Relaxed structures from a DFT study of interstitial Li at the double Shockley stacking fault (6,2) on (0001) in SiC (P63mc); 4H polytype

They can include metastable forms, forms that only their symmetry keeps from distorting, and reference structures, such as a clean host or a free molecule. Many lattices were held, and may come from another functional. Learned potentials proposed many of the starting structures, and made any amorphous part.

A periodic cell with the fault and a point defect at one site (144 C, 1 Li and 144 Si atoms, charge +1), relaxed in r2SCAN:
289
Lattice="9.2277 -5.3276 0 0 10.6552 0 -1.538 0.8879 30.1994" pbc="T T T"
Si 4.614 -2.662 0.01
Si 7.69 -2.662 0.011
Si 0 0.001 0.011
Si 3.076 0.002 0.01
Si 6.152 0.001 0.011
Si 1.538 2.665 0.011
Si 4.614 2.665 0.01
Si 7.69 2.665 0.011
Si 0 5.329 0.011
Si 3.076 5.329 0.011
Si 6.152 5.329 0.011
Si 1.538 7.993 0.011
C 4.614 -2.662 1.893
C 7.69 -2.662 1.894
C 0 0.002 1.894
C 3.076 0.002 1.893
C 6.153 0.002 1.893
C 1.539 2.666 1.894
C 4.614 2.666 1.893
C 7.69 2.666 1.894
C 0.001 5.33 1.894
C 3.077 5.33 1.894
C 6.152 5.33 1.894
C 1.538 7.994 1.893
Si 7.69 -4.438 2.525
Si 3.076 -1.774 2.525
Si 6.152 -1.774 2.525
Si 1.538 0.89 2.525
Si 4.614 0.89 2.525
Si 7.69 0.89 2.525
Si 0.001 3.554 2.525
Si 3.076 3.554 2.525
Si 6.152 3.554 2.525
Si 1.539 6.218 2.525
Si 4.614 6.218 2.525
Si 0 8.881 2.526
C 7.69 -4.437 4.416
C 3.076 -1.773 4.416
C 6.153 -1.773 4.416
C 1.539 0.891 4.416
C 4.614 0.891 4.416
C 7.69 0.891 4.416
C 0 3.555 4.416
C 3.076 3.555 4.416
C 6.152 3.555 4.416
C 1.538 6.218 4.416
C 4.615 6.218 4.416
C 0.001 8.882 4.417
Si 4.614 -2.661 5.039
Si 7.69 -2.661 5.039
Si 0.001 0.003 5.039
Si 3.077 0.003 5.039
Si 6.152 0.003 5.039
Si 1.538 2.667 5.039
Si 4.614 2.667 5.039
Si 7.69 2.667 5.039
Si 0.001 5.33 5.039
Si 3.076 5.331 5.039
Si 6.152 5.33 5.039
Si 1.539 7.994 5.039
C 4.614 -2.66 6.926
C 7.69 -2.66 6.926
C 0 0.004 6.926
C 3.076 0.004 6.926
C 6.152 0.004 6.926
C 1.538 2.668 6.926
C 4.614 2.668 6.926
C 7.69 2.668 6.926
C 0 5.331 6.926
C 3.076 5.332 6.926
C 6.152 5.331 6.926
C 1.539 7.995 6.926
Si 6.152 -3.548 7.553
Si 1.538 -0.884 7.553
Si 4.614 -0.884 7.553
Si 7.69 -0.884 7.553
Si 0.001 1.78 7.554
Si 3.076 1.78 7.553
Si 6.152 1.78 7.553
Si 1.538 4.443 7.554
Si 4.614 4.444 7.553
Si 7.69 4.444 7.554
Si 0.001 7.107 7.553
Si 3.076 7.107 7.554
C 6.152 -3.547 9.448
C 1.538 -0.884 9.449
C 4.614 -0.884 9.449
C 7.69 -0.884 9.449
C 0.001 1.78 9.449
C 3.076 1.78 9.449
C 6.152 1.78 9.449
C 1.539 4.444 9.449
C 4.614 4.444 9.449
C 7.69 4.444 9.449
C 0 7.108 9.448
C 3.076 7.107 9.449
Si 4.614 -2.66 10.067
Si 7.69 -2.66 10.067
Si 0.001 0.004 10.067
Si 3.077 0.004 10.067
Si 6.152 0.004 10.067
Si 1.539 2.668 10.067
Si 4.614 2.668 10.067
Si 7.69 2.668 10.067
Si 0.001 5.332 10.067
Si 3.076 5.331 10.067
Si 6.152 5.332 10.066
Si 1.538 7.996 10.066
C 4.615 -2.659 11.958
C 7.691 -2.661 11.958
C 0.001 0.004 11.96
C 3.077 0.004 11.96
C 6.154 0.004 11.96
C 1.539 2.668 11.96
C 4.616 2.668 11.96
C 7.691 2.667 11.958
C 0.002 5.331 11.958
C 3.077 5.332 11.96
C 6.152 5.332 11.958
C 1.539 7.996 11.958
Si 7.69 -4.437 12.577
Si 3.077 -1.773 12.577
Si 6.154 -1.773 12.577
Si 1.539 0.891 12.577
Si 4.616 0.891 12.577
Si 7.692 0.891 12.577
Si 0.001 3.556 12.577
Si 3.077 3.556 12.577
Si 6.154 3.556 12.577
Si 1.539 6.221 12.577
Si 4.615 6.221 12.577
Si 0 8.883 12.577
C 7.689 -4.438 14.471
C 3.078 -1.773 14.472
C 6.157 -1.774 14.47
C 1.539 0.89 14.475
C 4.617 0.89 14.475
C 7.695 0.889 14.47
C 0.001 3.555 14.472
C 3.078 3.556 14.475
C 6.154 3.555 14.472
C 1.54 6.221 14.471
C 4.615 6.222 14.471
C -0.001 8.881 14.47
Si 6.153 -3.549 15.093
Si 4.62 -0.89 15.084
Si 7.692 -0.885 15.093
Si -0.004 1.778 15.084
Si 3.078 1.779 15.083
Si 6.161 1.778 15.084
Si 1.538 4.449 15.084
Si 4.618 4.449 15.084
Si 7.692 4.443 15.093
Si 0.002 7.106 15.093
Si 3.077 7.106 15.093
Si 1.535 9.765 15.084
C 6.154 -3.549 16.987
C 4.628 -0.898 16.979
C 7.691 -0.885 16.989
C -0.015 1.776 16.979
C 3.079 1.778 16.984
C 6.172 1.776 16.979
C 7.693 4.443 16.989
C 1.535 4.459 16.979
C 4.622 4.459 16.979
C 0.002 7.106 16.987
C 3.078 7.105 16.989
C 1.529 9.757 16.979
Si 7.681 -2.659 17.615
Si 3.078 -0.067 17.566
Si -0.001 0.001 17.614
Si 6.158 0.001 17.614
Si 1.481 2.701 17.566
Si 4.676 2.701 17.566
Si 7.703 2.669 17.615
Si -0.005 5.338 17.615
Si 3.078 5.335 17.614
Si 6.162 5.338 17.615
Si 1.537 7.983 17.615
Si 4.619 7.984 17.615
Li 3.079 1.776 18.874
C 4.619 -2.658 19.505
C 7.695 -2.666 19.505
C 3.078 -0.003 19.509
C 6.172 -0.008 19.506
C 1.536 2.668 19.508
C 4.621 2.668 19.509
C 7.689 2.661 19.505
C 0.007 5.329 19.505
C 3.078 5.35 19.506
C 6.148 5.329 19.505
C 1.538 7.998 19.505
C -0.016 10.647 19.506
Si 6.16 -1.782 20.141
Si 7.702 0.889 20.141
Si -0.005 3.558 20.142
Si 6.162 3.558 20.142
Si 1.535 6.227 20.141
Si 4.62 6.227 20.141
Si 7.681 6.217 20.141
Si -0.004 8.873 20.141
Si 3.078 8.872 20.142
Si 1.48 0.855 20.187
Si 4.676 0.856 20.187
Si 3.078 3.622 20.187
C 7.689 -4.438 22.023
C 3.077 -1.773 22.023
C 6.155 -1.775 22.023
C 1.533 0.886 22.042
C 4.621 0.886 22.042
C 7.693 0.889 22.023
C 0.003 3.553 22.023
C 3.077 3.561 22.041
C 6.152 3.553 22.023
C 1.539 6.219 22.023
C 4.615 6.219 22.023
C -0.001 8.881 22.023
Si 6.153 -3.55 22.664
Si 4.617 -0.895 22.671
Si 7.691 -0.886 22.663
Si -0.007 1.78 22.671
Si 3.077 1.778 22.667
Si 6.162 1.781 22.671
Si 1.533 4.448 22.671
Si 4.621 4.448 22.671
Si 7.691 4.442 22.664
Si 0.001 7.106 22.664
Si 3.077 7.105 22.663
Si 1.537 9.76 22.671
C 6.151 -3.55 24.549
C 7.689 -0.886 24.549
C 3.076 1.778 24.549
C 7.69 4.441 24.549
C 0 7.105 24.549
C 3.075 7.105 24.549
C 1.538 -0.888 24.552
C 4.613 -0.888 24.552
C -0.002 1.779 24.553
C 6.153 1.778 24.552
C 1.536 4.442 24.552
C 4.615 4.442 24.552
Si 7.688 -4.438 25.182
Si 3.076 -1.776 25.183
Si 6.152 -1.775 25.182
Si 1.537 0.889 25.181
Si 4.615 0.889 25.181
Si 7.691 0.889 25.181
Si -0.002 3.554 25.183
Si 3.076 3.555 25.181
Si 6.153 3.554 25.183
Si 1.537 6.218 25.182
Si 4.614 6.218 25.181
Si -0.001 8.88 25.182
C 7.689 -4.439 27.06
C 3.076 -1.775 27.061
C 6.152 -1.775 27.06
C 1.537 0.889 27.059
C 4.613 0.889 27.059
C 7.69 0.889 27.06
C -0.001 3.553 27.061
C 3.075 3.553 27.06
C 6.152 3.553 27.061
C 1.537 6.217 27.06
C 4.613 6.217 27.06
C -0.001 8.88 27.06
Si 4.614 -2.663 27.697
Si 7.689 -2.663 27.697
Si -0.001 0.001 27.696
Si 3.075 0.001 27.696
Si 6.152 0.001 27.696
Si 1.538 2.665 27.695
Si 4.614 2.665 27.696
Si 7.689 2.665 27.696
Si 0 5.329 27.697
Si 3.076 5.329 27.696
Si 6.151 5.329 27.697
Si 1.537 7.993 27.697
C 4.614 -2.662 29.584
C 7.69 -2.662 29.584
C 0 0.002 29.583
C 3.076 0.002 29.583
C 6.152 0.001 29.583
C 1.538 2.665 29.583
C 4.614 2.665 29.583
C 7.69 2.665 29.583
C 0 5.329 29.584
C 3.076 5.329 29.583
C 6.152 5.329 29.584
C 1.538 7.993 29.584

A periodic cell with the fault and a point defect at one site (144 C, 1 Li and 144 Si atoms, charge +1), relaxed in r2SCAN:
289
Lattice="9.2277 -5.3276 0 0 10.6552 0 -1.538 0.8879 30.1994" pbc="T T T"
Si 4.615 -2.662 0.004
Si 7.691 -2.662 0.004
Si 0.001 0.002 0.004
Si 3.077 0.002 0.004
Si 6.153 0.002 0.004
Si 1.539 2.666 0.004
Si 4.615 2.666 0.004
Si 7.691 2.666 0.004
Si 0.001 5.33 0.004
Si 3.077 5.33 0.004
Si 6.153 5.33 0.004
Si 1.539 7.994 0.004
C 4.616 -2.662 1.891
C 7.692 -2.662 1.891
C 0.002 0.002 1.891
C 3.078 0.002 1.891
C 6.154 0.002 1.891
C 1.54 2.666 1.891
C 4.616 2.666 1.891
C 7.692 2.666 1.891
C 0.002 5.33 1.891
C 3.078 5.33 1.891
C 6.154 5.33 1.891
C 1.54 7.994 1.891
Si 7.692 -4.438 2.519
Si 3.078 -1.774 2.518
Si 6.154 -1.774 2.518
Si 1.54 0.89 2.519
Si 4.616 0.89 2.518
Si 7.692 0.89 2.518
Si 0.002 3.554 2.518
Si 3.078 3.554 2.518
Si 6.154 3.554 2.518
Si 1.54 6.218 2.518
Si 4.616 6.218 2.518
Si 0.002 8.881 2.519
C 7.692 -4.437 4.414
C 3.078 -1.774 4.414
C 6.154 -1.774 4.413
C 1.54 0.89 4.414
C 4.615 0.89 4.413
C 7.692 0.891 4.414
C 0.002 3.554 4.414
C 3.077 3.554 4.413
C 6.154 3.554 4.414
C 1.54 6.218 4.414
C 4.616 6.218 4.413
C 0.002 8.882 4.415
Si 4.616 -2.662 5.031
Si 7.692 -2.661 5.032
Si 0.002 0.002 5.033
Si 3.078 0.002 5.032
Si 6.154 0.002 5.031
Si 1.54 2.666 5.032
Si 4.615 2.666 5.031
Si 7.691 2.666 5.032
Si 0.002 5.33 5.031
Si 3.078 5.33 5.031
Si 6.153 5.33 5.032
Si 1.54 7.994 5.032
C 4.615 -2.661 6.922
C 7.691 -2.66 6.925
C 0.001 0.003 6.926
C 3.077 0.003 6.924
C 6.153 0.003 6.922
C 1.539 2.667 6.925
C 4.614 2.666 6.922
C 7.69 2.667 6.925
C 0.001 5.331 6.922
C 3.077 5.33 6.922
C 6.152 5.33 6.925
C 1.539 7.994 6.925
Si 6.152 -3.549 7.547
Si 1.539 -0.885 7.547
Si 4.616 -0.886 7.546
Si 7.691 -0.883 7.546
Si 0.001 1.78 7.547
Si 3.077 1.779 7.547
Si 6.151 1.778 7.546
Si 1.539 4.444 7.546
Si 4.613 4.442 7.546
Si 7.69 4.442 7.547
Si 0.001 7.106 7.547
Si 3.078 7.106 7.546
C 6.151 -3.548 9.446
C 1.539 -0.885 9.449
C 4.617 -0.887 9.444
C 7.69 -0.881 9.445
C 0 1.781 9.449
C 3.076 1.779 9.446
C 6.149 1.778 9.445
C 1.538 4.446 9.445
C 4.611 4.441 9.444
C 7.688 4.442 9.449
C 0 7.106 9.446
C 3.079 7.105 9.444
Si 4.614 -2.661 10.065
Si 7.687 -2.654 10.056
Si 0 0.003 10.055
Si 3.082 0.002 10.056
Si 6.152 0.003 10.065
Si 1.54 2.673 10.056
Si 4.613 2.667 10.065
Si 7.685 2.662 10.056
Si 0 5.331 10.065
Si 3.076 5.331 10.065
Si 6.145 5.329 10.056
Si 1.542 7.99 10.056
C 4.613 -2.66 11.96
C 7.684 -2.644 11.951
C -0.001 0.003 11.955
C 3.093 0 11.951
C 6.152 0.003 11.959
C 1.543 2.684 11.951
C 4.614 2.668 11.961
C 7.678 2.654 11.951
C 0 5.33 11.96
C 3.076 5.331 11.959
C 6.134 5.327 11.951
C 1.549 7.981 11.951
Si 7.629 -4.401 12.537
Si 1.597 0.926 12.538
Si 0 8.814 12.538
Si 3.079 -1.775 12.586
Si 6.144 -1.765 12.587
Si 4.624 0.894 12.587
Si 7.686 0.881 12.587
Si 0 3.559 12.586
Si 3.083 3.563 12.587
Si 6.148 3.553 12.586
Si 1.541 6.208 12.587
Si 4.603 6.221 12.587
Li -0.004 0.005 13.847
C 7.684 -4.434 14.481
C 3.093 -1.783 14.478
C 6.157 -1.773 14.477
C 1.541 0.894 14.48
C 4.611 0.887 14.477
C 7.687 0.896 14.477
C 6.134 3.545 14.478
C 0 3.576 14.478
C 3.071 3.554 14.477
C 1.54 6.223 14.477
C 4.616 6.214 14.477
C 0 8.878 14.48
Si 6.143 -3.544 15.115
Si 4.624 -0.886 15.113
Si 7.685 -0.875 15.113
Si 3.083 1.783 15.114
Si 6.146 1.77 15.113
Si 4.603 4.442 15.113
Si 1.542 4.452 15.113
Si 0 7.098 15.114
Si 3.082 7.098 15.113
Si 1.597 -0.919 15.159
Si -0.001 1.849 15.159
Si 7.629 4.408 15.16
C 6.153 -3.55 16.996
C 1.544 -0.888 17.014
C 4.616 -0.886 16.996
C 7.69 -0.883 16.996
C 0 1.786 17.015
C 3.075 1.778 16.996
C 6.151 1.777 16.996
C 1.539 4.444 16.996
C 4.613 4.442 16.996
C 7.684 4.439 17.015
C 0 7.108 16.996
C 3.077 7.105 16.996
Si 4.614 -2.661 17.631
Si 7.683 -2.654 17.639
Si 0 0.003 17.635
Si 3.085 0.005 17.639
Si 6.152 0.003 17.632
Si 1.545 2.673 17.639
Si 4.615 2.667 17.631
Si 7.688 2.658 17.639
Si 0 5.33 17.631
Si 3.076 5.33 17.632
Si 6.143 5.333 17.639
Si 1.54 7.986 17.639
C 4.614 -2.661 19.511
C 7.688 -2.66 19.515
C 0 0.003 19.512
C 3.078 0.004 19.515
C 6.152 0.003 19.512
C 1.54 2.668 19.515
C 4.614 2.667 19.511
C 7.69 2.665 19.515
C 0 5.331 19.511
C 3.076 5.331 19.512
C 6.15 5.331 19.515
C 1.538 7.993 19.515
Si 7.689 -4.436 20.145
Si 3.077 -1.773 20.145
Si 6.15 -1.772 20.146
Si 1.539 0.892 20.145
Si 4.616 0.892 20.146
Si 7.69 0.889 20.146
Si 0 3.556 20.145
Si 3.078 3.556 20.146
Si 6.151 3.554 20.145
Si 1.538 6.217 20.146
Si 4.613 6.219 20.146
Si 0 8.881 20.145
C 7.69 -4.436 22.025
C 3.076 -1.773 22.025
C 6.152 -1.772 22.026
C 1.538 0.891 22.025
C 4.615 0.891 22.025
C 7.69 0.891 22.025
C 0 3.555 22.025
C 3.077 3.555 22.026
C 6.152 3.555 22.025
C 1.538 6.218 22.026
C 4.614 6.219 22.026
C 0 8.883 22.025
Si 6.152 -3.548 22.66
Si 1.538 -0.885 22.66
Si 4.614 -0.885 22.661
Si 7.69 -0.885 22.661
Si 0 1.779 22.66
Si 3.077 1.779 22.66
Si 6.152 1.779 22.661
Si 1.538 4.443 22.661
Si 4.614 4.443 22.661
Si 7.69 4.443 22.66
Si 0 7.106 22.66
Si 3.076 7.107 22.661
C 6.152 -3.549 24.548
C 1.538 -0.885 24.548
C 4.614 -0.885 24.548
C 7.69 -0.885 24.548
C 0 1.779 24.548
C 3.076 1.779 24.548
C 6.152 1.779 24.548
C 1.538 4.443 24.548
C 4.614 4.443 24.548
C 7.69 4.443 24.548
C 0 7.107 24.548
C 3.076 7.107 24.548
Si 7.69 -4.437 25.174
Si 3.076 -1.773 25.175
Si 6.152 -1.773 25.175
Si 1.538 0.891 25.175
Si 4.614 0.891 25.175
Si 7.69 0.891 25.175
Si 0 3.555 25.175
Si 3.076 3.555 25.175
Si 6.152 3.555 25.175
Si 1.538 6.219 25.175
Si 4.614 6.219 25.175
Si 0 8.882 25.175
C 7.69 -4.437 27.058
C 3.076 -1.773 27.058
C 6.152 -1.773 27.058
C 1.539 0.891 27.058
C 4.615 0.891 27.058
C 7.69 0.89 27.058
C 0.001 3.554 27.058
C 3.077 3.554 27.058
C 6.153 3.554 27.058
C 1.539 6.218 27.058
C 4.615 6.218 27.058
C 0.001 8.882 27.058
Si 4.615 -2.661 27.689
Si 7.69 -2.661 27.689
Si 0.001 0.003 27.689
Si 3.077 0.003 27.689
Si 6.153 0.003 27.689
Si 1.539 2.666 27.689
Si 4.615 2.666 27.689
Si 7.691 2.666 27.689
Si 0.001 5.33 27.689
Si 3.077 5.33 27.689
Si 6.153 5.33 27.689
Si 1.539 7.994 27.689
C 4.615 -2.662 29.581
C 7.691 -2.662 29.581
C 0.001 0.002 29.581
C 3.077 0.002 29.581
C 6.153 0.002 29.581
C 1.539 2.666 29.581
C 4.615 2.666 29.581
C 7.691 2.666 29.581
C 0.001 5.33 29.581
C 3.077 5.33 29.581
C 6.153 5.33 29.581
C 1.539 7.994 29.581

A periodic cell with the fault and a point defect at one site (144 C, 1 Li and 144 Si atoms, charge +1), relaxed in r2SCAN:
289
Lattice="9.2277 -5.3276 0 0 10.6552 0 -1.538 0.8879 30.1994" pbc="T T T"
Si 7.679 -2.661 0.005
Si 6.155 -0.001 0.004
Si 9.22 0.009 0.006
Si 7.7 2.667 0.005
Si 3.076 5.333 0.004
Si 6.159 5.337 0.005
Si 9.224 5.326 0.004
Si 1.534 7.982 0.006
Si 4.617 7.982 0.006
Li 3.075 1.779 1.267
C 4.616 -2.658 1.894
C 7.692 -2.668 1.894
C 3.076 -0.003 1.896
C 6.169 -0.009 1.895
C 1.533 2.668 1.896
C 4.618 2.668 1.896
C 7.687 2.66 1.894
C 0.005 5.329 1.894
C 3.076 5.349 1.895
C 6.146 5.328 1.894
C 1.535 7.998 1.894
C -0.017 10.646 1.895
Si 6.158 -1.783 2.536
Si 7.7 0.887 2.536
Si -0.008 3.557 2.535
Si 6.159 3.557 2.535
Si 1.534 6.227 2.535
Si 4.617 6.226 2.535
Si 7.679 6.215 2.535
Si -0.007 8.872 2.535
Si 3.076 8.872 2.535
Si 1.478 0.855 2.582
Si 4.673 0.855 2.581
Si 3.076 3.622 2.582
C 3.076 -1.774 4.422
C 6.153 -1.776 4.424
C 1.532 0.885 4.443
C 4.619 0.885 4.443
C 7.691 0.887 4.424
C 0.001 3.552 4.422
C 3.076 3.56 4.443
C 6.151 3.552 4.422
C 1.538 6.218 4.424
C 4.613 6.218 4.424
C 7.688 6.215 4.424
C -0.002 8.88 4.424
Si 4.615 -2.662 5.057
Si 7.69 -2.665 5.057
Si 3.076 -0.005 5.064
Si 6.162 -0.005 5.067
Si 1.532 2.668 5.064
Si 4.619 2.668 5.064
Si 7.689 2.663 5.057
Si 0.001 5.329 5.057
Si 3.075 5.341 5.067
Si 6.15 5.329 5.057
Si 1.536 7.993 5.057
Si -0.011 10.65 5.067
C 4.613 -2.663 6.936
C 7.69 -2.664 6.936
C 3.075 0 6.939
C 6.154 -0.001 6.941
C 1.537 2.665 6.939
C 4.614 2.665 6.939
C 7.688 2.664 6.936
C 0 5.328 6.936
C 3.075 5.331 6.941
C 6.151 5.328 6.936
C 1.537 7.993 6.936
C -0.003 10.654 6.941
Si 6.151 -3.551 7.574
Si 4.614 -0.888 7.576
Si 7.691 -0.889 7.576
Si -0.002 1.776 7.576
Si 3.075 1.776 7.576
Si 6.153 1.776 7.576
Si 1.537 4.442 7.576
Si 4.614 4.442 7.576
Si 7.687 4.439 7.576
Si -0.001 7.104 7.574
Si 3.075 7.107 7.576
Si 1.536 9.767 7.576
C 6.151 -3.552 9.46
C 1.537 -0.888 9.461
C 4.614 -0.888 9.461
C 7.69 -0.888 9.461
C -0.001 1.776 9.461
C 3.075 1.776 9.461
C 6.151 1.776 9.461
C 1.537 4.44 9.461
C 4.613 4.44 9.461
C 7.688 4.439 9.461
C 0 7.104 9.46
C 3.075 7.104 9.461
Si 4.614 -2.664 10.091
Si 7.689 -2.664 10.09
Si -0.001 0 10.09
Si 3.076 0 10.09
Si 6.152 0 10.09
Si 1.537 2.664 10.091
Si 4.614 2.664 10.09
Si 7.689 2.663 10.09
Si 0 5.328 10.09
Si 3.076 5.328 10.09
Si 6.151 5.328 10.09
Si 1.537 7.991 10.09
C 4.615 -2.665 11.972
C 7.69 -2.665 11.972
C 0.001 -0.001 11.972
C 3.076 -0.001 11.972
C 6.153 -0.001 11.972
C 1.539 2.663 11.972
C 4.614 2.663 11.972
C 7.69 2.663 11.972
C 0.001 5.327 11.972
C 3.077 5.327 11.972
C 6.152 5.327 11.972
C 1.538 7.991 11.972
Si 7.69 -4.441 12.601
Si 3.077 -1.777 12.601
Si 6.152 -1.777 12.601
Si 1.539 0.887 12.601
Si 4.615 0.887 12.601
Si 7.69 0.887 12.601
Si 0.001 3.551 12.601
Si 3.077 3.551 12.601
Si 6.152 3.551 12.601
Si 1.539 6.215 12.601
Si 4.614 6.215 12.601
Si 0.001 8.878 12.601
C 7.691 -4.441 14.485
C 3.077 -1.777 14.485
C 6.153 -1.777 14.485
C 1.539 0.887 14.485
C 4.615 0.887 14.485
C 7.691 0.887 14.485
C 0.001 3.551 14.485
C 3.077 3.551 14.485
C 6.153 3.551 14.485
C 1.539 6.214 14.485
C 4.615 6.214 14.485
C 0.001 8.878 14.485
Si 6.153 -3.553 15.111
Si 1.539 -0.889 15.111
Si 4.615 -0.889 15.111
Si 7.691 -0.889 15.111
Si 0.001 1.775 15.111
Si 3.077 1.775 15.111
Si 6.153 1.775 15.111
Si 1.539 4.438 15.111
Si 4.615 4.438 15.111
Si 7.691 4.438 15.111
Si 0.001 7.102 15.111
Si 3.077 7.102 15.111
C 6.153 -3.553 16.997
C 1.539 -0.889 16.997
C 4.615 -0.889 16.997
C 7.691 -0.889 16.997
C 0.001 1.775 16.997
C 3.077 1.775 16.997
C 6.153 1.775 16.997
C 1.539 4.438 16.998
C 4.615 4.438 16.997
C 7.691 4.438 16.997
C 0.001 7.102 16.997
C 3.077 7.102 16.997
Si 4.615 -2.665 17.622
Si 7.691 -2.665 17.622
Si 0.001 -0.001 17.622
Si 3.077 -0.001 17.622
Si 6.153 -0.001 17.622
Si 1.539 2.663 17.622
Si 4.615 2.663 17.622
Si 7.691 2.663 17.622
Si 0.001 5.326 17.622
Si 3.077 5.326 17.622
Si 6.153 5.326 17.622
Si 1.539 7.99 17.622
C 4.614 -2.665 19.51
C 7.69 -2.665 19.51
C 0.001 -0.001 19.51
C 3.076 -0.001 19.51
C 6.152 -0.001 19.51
C 1.539 2.663 19.511
C 4.614 2.663 19.51
C 7.69 2.663 19.51
C 0.001 5.327 19.51
C 3.077 5.327 19.51
C 6.153 5.327 19.51
C 1.539 7.99 19.51
Si 7.691 -4.44 20.132
Si 3.076 -1.777 20.132
Si 6.152 -1.776 20.132
Si 1.538 0.887 20.132
Si 4.614 0.887 20.132
Si 7.69 0.887 20.132
Si 0.001 3.551 20.132
Si 3.076 3.551 20.132
Si 6.152 3.551 20.132
Si 1.538 6.215 20.132
Si 4.615 6.215 20.132
Si 0.001 8.879 20.132
C 7.69 -4.44 22.022
C 3.076 -1.776 22.022
C 6.152 -1.776 22.022
C 1.538 0.888 22.023
C 4.614 0.888 22.022
C 7.69 0.887 22.022
C 0 3.551 22.023
C 3.076 3.551 22.023
C 6.152 3.552 22.022
C 1.538 6.215 22.022
C 4.614 6.215 22.022
C 0 8.879 22.022
Si 6.152 -3.552 22.647
Si 1.538 -0.888 22.648
Si 4.614 -0.888 22.647
Si 7.69 -0.888 22.648
Si 0 1.776 22.648
Si 3.076 1.776 22.648
Si 6.152 1.776 22.647
Si 1.538 4.439 22.648
Si 4.614 4.439 22.648
Si 7.69 4.439 22.647
Si 0 7.103 22.647
Si 3.076 7.103 22.647
C 6.151 -3.551 24.544
C 1.537 -0.888 24.545
C 4.613 -0.888 24.544
C 7.689 -0.887 24.545
C -0.001 1.776 24.546
C 3.075 1.777 24.546
C 6.151 1.777 24.544
C 1.537 4.44 24.546
C 4.613 4.44 24.545
C 7.69 4.44 24.544
C -0.001 7.104 24.544
C 3.076 7.104 24.544
Si 7.688 -4.44 25.159
Si 3.075 -1.777 25.16
Si 6.15 -1.775 25.16
Si 1.537 0.888 25.161
Si 4.614 0.888 25.159
Si 7.688 0.889 25.16
Si -0.001 3.553 25.161
Si 3.076 3.553 25.161
Si 6.152 3.553 25.16
Si 1.537 6.217 25.159
Si 4.614 6.217 25.16
Si -0.001 8.879 25.16
C 6.149 -1.774 27.053
C 1.537 0.887 27.058
C 4.615 0.888 27.053
C 7.687 0.89 27.053
C -0.002 3.553 27.058
C 3.077 3.553 27.058
C 6.153 3.554 27.053
C 1.537 6.219 27.053
C 4.615 6.218 27.053
C 7.687 6.215 27.053
C -0.001 8.878 27.053
C 3.075 8.878 27.053
Si 4.613 -2.663 27.68
Si 7.682 -2.665 27.671
Si 3.081 -0.004 27.671
Si 6.152 0 27.68
Si 1.537 2.665 27.671
Si 4.62 2.663 27.671
Si 7.689 2.665 27.68
Si -0.002 5.336 27.671
Si 3.077 5.336 27.671
Si 6.15 5.328 27.68
Si 1.537 7.993 27.68
Si -0.006 10.651 27.671
C 4.613 -2.663 29.579
C 7.672 -2.667 29.571
C 3.088 -0.012 29.571
C 6.151 0.001 29.581
C 1.538 2.665 29.575
C 4.631 2.661 29.571
C 7.689 2.665 29.579
C -0.006 5.346 29.571
C 3.081 5.346 29.571
C 6.152 5.329 29.581
C 1.537 7.992 29.581
C -0.012 10.643 29.571
Si 1.538 0.821 30.154
Si -0.06 3.587 30.153
Si 3.135 3.587 30.153
